Relaxed surfaces of Ni2As (P-62m)

Miller indices refer to the conventional cell with roughly a = 6.1 Å, c = 3.5 Å. A slab's termination, or an adsorbate's site, needn't be the most stable one. Unless it was free, the lattice is the bulk crystal's, which may come from another functional.

A (10-11) slab with C added as an adsorbate (18 As, 1 C and 36 Ni atoms), relaxed in r2SCAN with the first 33 atoms held:
55
Lattice="6.0546 0 0 0 12.5747 0 0 0 22.6603" pbc="T T F"
As 5.583 1.454 6.088
Ni 1.2 3.075 6.487
Ni 4.172 9.534 6.539
As 0.062 5.117 6.687
As 2.999 11.453 6.696
Ni 1.431 0.537 6.764
As 3.191 7.474 6.899
Ni 5.281 11.875 7.05
Ni 2.25 5.471 7.08
Ni 3.651 1.22 7.328
Ni 0.609 7.341 7.437
As 0.085 9.758 7.524
As 3.1 3.493 7.657
Ni 5.297 3.14 7.863
Ni 2.238 9.366 7.946
Ni 4.489 5.712 8.291
Ni 1.32 11.64 8.6
Ni 1.615 1.995 8.71
Ni 4.617 8.321 8.689
Ni 1.015 4.683 9.046
Ni 4.052 10.972 9.018
Ni 5.384 0.713 9.107
Ni 2.337 7.01 9.212
As 3.042 0.478 9.626
As 0.04 6.826 9.707
As 5.996 2.846 10.041
Ni 3.663 2.857 10.075
Ni 0.636 9.174 10.085
As 2.968 9.185 10.12
As 3.068 5.205 10.453
As 0.014 11.553 10.535
Ni 5.364 5.021 10.948
Ni 2.357 11.318 11.053
Ni 0.997 1.074 11.122
Ni 4.031 7.356 11.128
Ni 4.681 9.976 11.446
Ni 1.556 3.761 11.505
Ni 4.383 0.348 11.562
Ni 1.511 6.446 11.837
Ni 5.211 2.615 12.192
As 0.165 8.491 12.455
Ni 2.364 9.072 12.451
As 3.054 2.319 12.64
Ni 3.659 4.66 12.732
Ni 0.566 10.86 12.85
Ni 5.336 6.507 13.027
C 2.44 10.977 12.994
Ni 2.177 0.231 13.086
As 0.095 4.478 13.298
Ni 4.224 11.356 13.435
As 5.89 0.486 13.508
As 3.146 6.851 13.493
Ni 1.053 2.414 13.604
Ni 4.388 8.761 13.737
As 2.797 10.075 14.752

A (10-11) slab with C added as an adsorbate (18 As, 1 C and 36 Ni atoms), relaxed in r2SCAN with the first 33 atoms held:
55
Lattice="6.0546 0 0 0 12.5747 0 0 0 22.6603" pbc="T T F"
As 5.583 1.454 6.088
Ni 1.2 3.075 6.487
Ni 4.172 9.534 6.539
As 0.062 5.117 6.687
As 2.999 11.453 6.696
Ni 1.431 0.537 6.764
As 3.191 7.474 6.899
Ni 5.281 11.875 7.05
Ni 2.25 5.471 7.08
Ni 3.651 1.22 7.328
Ni 0.609 7.341 7.437
As 0.085 9.758 7.524
As 3.1 3.493 7.657
Ni 5.297 3.14 7.863
Ni 2.238 9.366 7.946
Ni 4.489 5.712 8.291
Ni 1.32 11.64 8.6
Ni 1.615 1.995 8.71
Ni 4.617 8.321 8.689
Ni 1.015 4.683 9.046
Ni 4.052 10.972 9.018
Ni 5.384 0.713 9.107
Ni 2.337 7.01 9.212
As 3.042 0.478 9.626
As 0.04 6.826 9.707
As 5.996 2.846 10.041
Ni 3.663 2.857 10.075
Ni 0.636 9.174 10.085
As 2.968 9.185 10.12
As 3.068 5.205 10.453
As 0.014 11.553 10.535
Ni 5.364 5.021 10.948
Ni 2.357 11.318 11.053
Ni 4.038 7.325 11.143
Ni 1.017 1.091 11.152
Ni 4.673 9.974 11.417
Ni 4.367 0.486 11.558
Ni 1.508 3.817 11.588
Ni 1.573 6.361 11.933
Ni 5.194 2.779 12.227
Ni 2.32 8.917 12.33
As 0.12 8.511 12.505
As 3.037 2.284 12.616
C 0.42 5.02 12.559
Ni 3.606 4.701 12.82
Ni 0.632 10.788 12.834
Ni 2.246 0.142 13.104
Ni 5.378 6.464 13.059
Ni 4.406 11.453 13.288
As 6.008 0.48 13.476
Ni 1.045 2.416 13.622
As 3.169 6.954 13.552
Ni 4.303 8.958 13.686
As 5.615 4.213 14.13
As 2.552 10.566 14.122

A (10-11) slab (18 As and 36 Ni atoms), relaxed in r2SCAN with the first 33 atoms held:
54
Lattice="6.0546 0 0 0 12.5747 0 0 0 22.6603" pbc="T T F"
As 5.583 1.454 6.088
Ni 1.2 3.075 6.487
Ni 4.172 9.534 6.539
As 0.062 5.117 6.687
As 2.999 11.453 6.696
Ni 1.431 0.537 6.764
As 3.191 7.474 6.899
Ni 5.281 11.875 7.05
Ni 2.25 5.471 7.08
Ni 3.651 1.22 7.328
Ni 0.609 7.341 7.437
As 0.085 9.758 7.524
As 3.1 3.493 7.657
Ni 5.297 3.14 7.863
Ni 2.238 9.366 7.946
Ni 4.489 5.712 8.291
Ni 1.32 11.64 8.6
Ni 1.615 1.995 8.71
Ni 4.617 8.321 8.689
Ni 1.015 4.683 9.046
Ni 4.052 10.972 9.018
Ni 5.384 0.713 9.107
Ni 2.337 7.01 9.212
As 3.042 0.478 9.626
As 0.04 6.826 9.707
As 5.996 2.846 10.041
Ni 3.663 2.857 10.075
Ni 0.636 9.174 10.085
As 2.968 9.185 10.12
As 3.068 5.205 10.453
As 0.014 11.553 10.535
Ni 5.364 5.021 10.948
Ni 2.357 11.318 11.053
Ni 1.03 1.059 11.137
Ni 4.038 7.346 11.116
Ni 1.591 3.707 11.475
Ni 4.64 10.038 11.454
Ni 4.347 0.383 11.563
Ni 1.463 6.316 11.871
Ni 5.264 2.658 12.213
Ni 2.269 8.892 12.299
As 0.072 8.541 12.504
As 3.113 2.271 12.643
Ni 3.639 4.685 12.725
Ni 0.628 10.816 12.822
Ni 2.255 0.154 13.108
Ni 5.28 6.56 13.078
As 0.159 4.553 13.261
Ni 4.46 11.49 13.406
As 6.028 0.573 13.468
As 3.09 6.912 13.471
Ni 1.142 2.497 13.625
Ni 4.229 8.955 13.671
As 2.552 10.573 14.081

A (10-11) slab with CH3 added as an adsorbate (18 As, 1 C, 3 H and 36 Ni atoms), relaxed in r2SCAN with the first 33 atoms held:
58
Lattice="6.0546 0 0 0 12.5747 0 0 0 22.6603" pbc="T T F"
As 5.583 1.454 6.088
Ni 1.2 3.075 6.487
Ni 4.172 9.534 6.539
As 0.062 5.117 6.687
As 2.999 11.453 6.696
Ni 1.431 0.537 6.764
As 3.191 7.474 6.899
Ni 5.281 11.875 7.05
Ni 2.25 5.471 7.08
Ni 3.651 1.22 7.328
Ni 0.609 7.341 7.437
As 0.085 9.758 7.524
As 3.1 3.493 7.657
Ni 5.297 3.14 7.863
Ni 2.238 9.366 7.946
Ni 4.489 5.712 8.291
Ni 1.32 11.64 8.6
Ni 1.615 1.995 8.71
Ni 4.617 8.321 8.689
Ni 1.015 4.683 9.046
Ni 4.052 10.972 9.018
Ni 5.384 0.713 9.107
Ni 2.337 7.01 9.212
As 3.042 0.478 9.626
As 0.04 6.826 9.707
As 5.996 2.846 10.041
Ni 3.663 2.857 10.075
Ni 0.636 9.174 10.085
As 2.968 9.185 10.12
As 3.068 5.205 10.453
As 0.014 11.553 10.535
Ni 5.364 5.021 10.948
Ni 2.357 11.318 11.053
Ni 1.039 1.065 11.113
Ni 4.099 7.366 11.1
Ni 1.582 3.736 11.461
Ni 4.58 10.076 11.545
Ni 4.442 0.143 11.895
Ni 1.447 6.309 11.868
Ni 5.279 2.606 12.222
Ni 2.273 8.764 12.284
As 0.042 8.556 12.481
As 3.114 2.306 12.569
Ni 3.652 4.691 12.745
Ni 0.61 10.879 12.779
Ni 2.209 0.293 13.138
Ni 5.267 6.581 13.095
As 0.133 4.57 13.253
As 2.842 10.734 13.348
As 3.074 6.895 13.507
As 6.041 0.653 13.6
Ni 1.173 2.574 13.633
Ni 4.257 8.959 13.865
Ni 4.812 11.358 14.129
C 5.137 10.009 15.534
H 4.819 8.936 15.642
H 0.157 10 15.711
H 4.605 10.53 16.337

A (10-11) slab (18 As and 36 Ni atoms), relaxed in HSE06+D4 with the first 33 atoms held:
54
Lattice="6.0546 0 0 0 12.5747 0 0 0 22.6603" pbc="T T F"
As 5.583 1.454 6.088
Ni 1.2 3.075 6.487
Ni 4.172 9.534 6.539
As 0.062 5.117 6.687
As 2.999 11.453 6.696
Ni 1.431 0.537 6.764
As 3.191 7.474 6.899
Ni 5.281 11.875 7.05
Ni 2.25 5.471 7.08
Ni 3.651 1.22 7.328
Ni 0.609 7.341 7.437
As 0.085 9.758 7.524
As 3.1 3.493 7.657
Ni 5.297 3.14 7.863
Ni 2.238 9.366 7.946
Ni 4.489 5.712 8.291
Ni 1.32 11.64 8.6
Ni 1.615 1.995 8.71
Ni 4.617 8.321 8.689
Ni 1.015 4.683 9.046
Ni 4.052 10.972 9.018
Ni 5.384 0.713 9.107
Ni 2.337 7.01 9.212
As 3.042 0.478 9.626
As 0.04 6.826 9.707
As 5.996 2.846 10.041
Ni 3.663 2.857 10.075
Ni 0.636 9.174 10.085
As 2.968 9.185 10.12
As 3.068 5.205 10.453
As 0.014 11.553 10.535
Ni 5.364 5.021 10.948
Ni 2.357 11.318 11.053
Ni 1.09 1.051 11.069
Ni 4.14 7.384 11.051
Ni 1.59 3.709 11.387
Ni 4.39 0.331 11.533
Ni 4.585 10.1 11.485
Ni 1.417 6.341 11.699
Ni 5.316 2.637 12.202
Ni 2.195 8.733 12.201
As 6.037 8.542 12.433
As 3.145 2.244 12.473
Ni 3.6 4.607 12.724
Ni 0.618 10.777 12.758
Ni 2.297 0.236 13.118
Ni 5.297 6.534 13.076
As 0.2 4.555 13.156
As 0.085 0.697 13.305
As 3.094 6.824 13.278
As 2.753 10.61 13.447
Ni 1.281 2.612 13.616
Ni 4.662 11.626 13.599
Ni 4.176 8.84 13.665

A (10-11) slab with C added as an adsorbate (18 As, 1 C and 36 Ni atoms), relaxed in HSE06+D4 with the first 33 atoms held:
55
Lattice="6.0546 0 0 0 12.5747 0 0 0 22.6603" pbc="T T F"
As 5.583 1.454 6.088
Ni 1.2 3.075 6.487
Ni 4.172 9.534 6.539
As 0.062 5.117 6.687
As 2.999 11.453 6.696
Ni 1.431 0.537 6.764
As 3.191 7.474 6.899
Ni 5.281 11.875 7.05
Ni 2.25 5.471 7.08
Ni 3.651 1.22 7.328
Ni 0.609 7.341 7.437
As 0.085 9.758 7.524
As 3.1 3.493 7.657
Ni 5.297 3.14 7.863
Ni 2.238 9.366 7.946
Ni 4.489 5.712 8.291
Ni 1.32 11.64 8.6
Ni 1.615 1.995 8.71
Ni 4.617 8.321 8.689
Ni 1.015 4.683 9.046
Ni 4.052 10.972 9.018
Ni 5.384 0.713 9.107
Ni 2.337 7.01 9.212
As 3.042 0.478 9.626
As 0.04 6.826 9.707
As 5.996 2.846 10.041
Ni 3.663 2.857 10.075
Ni 0.636 9.174 10.085
As 2.968 9.185 10.12
As 3.068 5.205 10.453
As 0.014 11.553 10.535
Ni 5.364 5.021 10.948
Ni 2.357 11.318 11.053
Ni 4.112 7.365 11.045
Ni 1.044 1.055 11.063
Ni 1.562 3.756 11.438
Ni 4.652 10.007 11.42
Ni 4.378 0.328 11.511
Ni 1.475 6.526 11.68
Ni 5.228 2.567 12.165
As 0.112 8.508 12.391
Ni 2.325 9.034 12.366
As 3.052 2.265 12.491
Ni 3.636 4.605 12.729
Ni 0.591 10.828 12.825
C 2.473 10.99 12.919
Ni 5.362 6.496 13.024
Ni 2.171 0.234 13.064
As 0.076 4.452 13.176
As 3.153 6.842 13.276
As 5.923 0.504 13.353
Ni 4.204 11.364 13.438
Ni 1.114 2.467 13.574
Ni 4.347 8.737 13.693
As 2.664 10.018 14.611

A (10-11) slab with CH3 added as an adsorbate (18 As, 1 C, 3 H and 36 Ni atoms), relaxed in HSE06+D4 with the first 33 atoms held:
58
Lattice="6.0546 0 0 0 12.5747 0 0 0 22.6603" pbc="T T F"
As 5.583 1.454 6.088
Ni 1.2 3.075 6.487
Ni 4.172 9.534 6.539
As 0.062 5.117 6.687
As 2.999 11.453 6.696
Ni 1.431 0.537 6.764
As 3.191 7.474 6.899
Ni 5.281 11.875 7.05
Ni 2.25 5.471 7.08
Ni 3.651 1.22 7.328
Ni 0.609 7.341 7.437
As 0.085 9.758 7.524
As 3.1 3.493 7.657
Ni 5.297 3.14 7.863
Ni 2.238 9.366 7.946
Ni 4.489 5.712 8.291
Ni 1.32 11.64 8.6
Ni 1.615 1.995 8.71
Ni 4.617 8.321 8.689
Ni 1.015 4.683 9.046
Ni 4.052 10.972 9.018
Ni 5.384 0.713 9.107
Ni 2.337 7.01 9.212
As 3.042 0.478 9.626
As 0.04 6.826 9.707
As 5.996 2.846 10.041
Ni 3.663 2.857 10.075
Ni 0.636 9.174 10.085
As 2.968 9.185 10.12
As 3.068 5.205 10.453
As 0.014 11.553 10.535
Ni 5.364 5.021 10.948
Ni 2.357 11.318 11.053
Ni 1.085 1.058 11.064
Ni 4.165 7.402 11.06
Ni 1.587 3.723 11.393
Ni 4.575 10.087 11.476
Ni 4.414 0.24 11.66
Ni 1.431 6.346 11.714
Ni 5.296 2.621 12.195
Ni 2.221 8.743 12.226
As 6.049 8.526 12.385
As 3.126 2.261 12.46
Ni 3.604 4.644 12.724
Ni 0.594 10.798 12.753
Ni 2.284 0.263 13.118
Ni 5.32 6.547 13.091
As 0.189 4.55 13.153
As 0.062 0.665 13.326
As 3.13 6.886 13.29
As 2.796 10.668 13.303
Ni 1.248 2.594 13.596
Ni 4.249 8.977 13.787
Ni 4.725 11.513 13.898
C 5.193 10.227 15.3
H 0.221 10.2 15.423
H 4.832 9.195 15.55
H 4.736 10.862 16.068
